Relaxed surfaces of Ir3Si (I4/mcm)

Miller indices refer to the conventional cell with roughly a = 5.3 Å, c = 8.0 Å. A slab's termination, or an adsorbate's site, needn't be the most stable one. Unless it was free, the lattice is the bulk crystal's, which may come from another functional.

A (101) slab (12 Ir and 4 Si atoms), relaxed in RPBE:
16
Lattice="5.2996 0 0 -2.6498 4.8266 0 0 0 21.5472" pbc="T T F"
Ir 3.613 2.458 7.298
Si 2.48 4.576 7.409
Ir 0.049 4.525 7.536
Ir 1.01 1.901 7.675
Ir 4.33 1.002 9.418
Si 0.077 3.168 9.605
Ir 2.606 3.2 9.644
Ir 1.67 0.555 9.96
Ir 0.98 4.272 11.587
Ir 0.044 1.627 11.903
Si 2.572 1.659 11.942
Ir -1.68 3.824 12.13
Ir 1.64 2.926 13.873
Ir 2.601 0.302 14.011
Si 0.169 0.251 14.138
Ir -0.964 2.369 14.249

A (101) slab with O added as an adsorbate (12 Ir, 1 O and 4 Si atoms), relaxed in RPBE with the first 8 atoms held:
17
Lattice="5.2996 0 0 -2.6498 4.8266 0 0 0 21.5472" pbc="T T F"
Ir 3.613 2.458 6.048
Si 2.48 4.576 6.159
Ir 0.049 4.525 6.286
Ir 1.01 1.901 6.425
Ir 4.33 1.002 8.168
Si 0.077 3.168 8.355
Ir 2.606 3.2 8.394
Ir 1.67 0.555 8.71
Ir 0.992 4.251 10.363
Ir 0.008 1.658 10.617
Si 2.721 1.69 10.575
Ir -1.682 3.915 10.938
Ir 1.668 2.669 12.539
Ir 2.822 0.193 12.817
Si 0.102 0.065 13.04
Ir -0.962 2.262 13.03
O -1.275 4.21 14.074

A (101) slab with O added as an adsorbate (12 Ir, 1 O and 4 Si atoms), relaxed in RPBE with the first 8 atoms held:
17
Lattice="5.2996 0 0 -2.6498 4.8266 0 0 0 21.5472" pbc="T T F"
Ir 3.613 2.458 6.048
Si 2.48 4.576 6.159
Ir 0.049 4.525 6.286
Ir 1.01 1.901 6.425
Ir 4.33 1.002 8.168
Si 0.077 3.168 8.355
Ir 2.606 3.2 8.394
Ir 1.67 0.555 8.71
Ir 0.992 4.26 10.335
Ir -0.01 1.66 10.613
Si 2.707 1.672 10.609
Ir -1.688 3.941 10.92
Ir 1.675 2.693 12.536
Ir 2.692 0.166 12.814
Ir -0.912 2.413 12.986
Si -2.241 4.534 13.246
O 4.564 0.674 14.069

A (101) slab with O added as an adsorbate (12 Ir, 1 O and 4 Si atoms), relaxed in RPBE with the first 8 atoms held:
17
Lattice="5.2996 0 0 -2.6498 4.8266 0 0 0 21.5472" pbc="T T F"
Ir 3.613 2.458 6.048
Si 2.48 4.576 6.159
Ir 0.049 4.525 6.286
Ir 1.01 1.901 6.425
Ir 4.33 1.002 8.168
Si 0.077 3.168 8.355
Ir 2.606 3.2 8.394
Ir 1.67 0.555 8.71
Ir 0.99 4.254 10.339
Ir 0.026 1.652 10.672
Si 2.514 1.704 10.651
Ir -1.684 3.801 10.87
Ir 2.593 0.454 12.671
Si 0.156 0.301 12.79
Ir 1.684 3.053 12.812
Ir -0.946 2.454 13.119
O 0.477 2.764 14.364

A (101) slab with CO added as an adsorbate (1 C, 12 Ir, 1 O and 4 Si atoms), relaxed in RPBE with the first 8 atoms held:
18
Lattice="5.2996 0 0 -2.6498 4.8266 0 0 0 21.5472" pbc="T T F"
Ir 3.613 2.458 6.048
Si 2.48 4.576 6.159
Ir 0.049 4.525 6.286
Ir 1.01 1.901 6.425
Ir 4.33 1.002 8.168
Si 0.077 3.168 8.355
Ir 2.606 3.2 8.394
Ir 1.67 0.555 8.71
Ir 0.979 4.255 10.348
Ir 0.009 1.653 10.645
Si 2.56 1.652 10.712
Ir -1.703 3.814 10.873
Ir 1.655 2.935 12.642
Si 0.117 0.307 12.807
Ir 2.563 0.301 12.753
Ir -0.979 2.42 13.183
C -0.953 2.451 15.045
O -0.914 2.487 16.206

A (101) slab with CO added as an adsorbate (1 C, 12 Ir, 1 O and 4 Si atoms), relaxed in RPBE with the first 8 atoms held:
18
Lattice="5.2996 0 0 -2.6498 4.8266 0 0 0 21.5472" pbc="T T F"
Ir 3.613 2.458 6.048
Si 2.48 4.576 6.159
Ir 0.049 4.525 6.286
Ir 1.01 1.901 6.425
Ir 4.33 1.002 8.168
Si 0.077 3.168 8.355
Ir 2.606 3.2 8.394
Ir 1.67 0.555 8.71
Ir 0.989 4.251 10.337
Ir 0.043 1.636 10.659
Si 2.568 1.645 10.681
Ir -1.677 3.795 10.873
Ir 2.614 0.346 12.738
Ir 1.706 2.957 12.732
Si 0.174 0.233 12.841
Ir -0.925 2.351 13.127
C 0.629 2.728 14.432
O 0.689 2.772 15.615
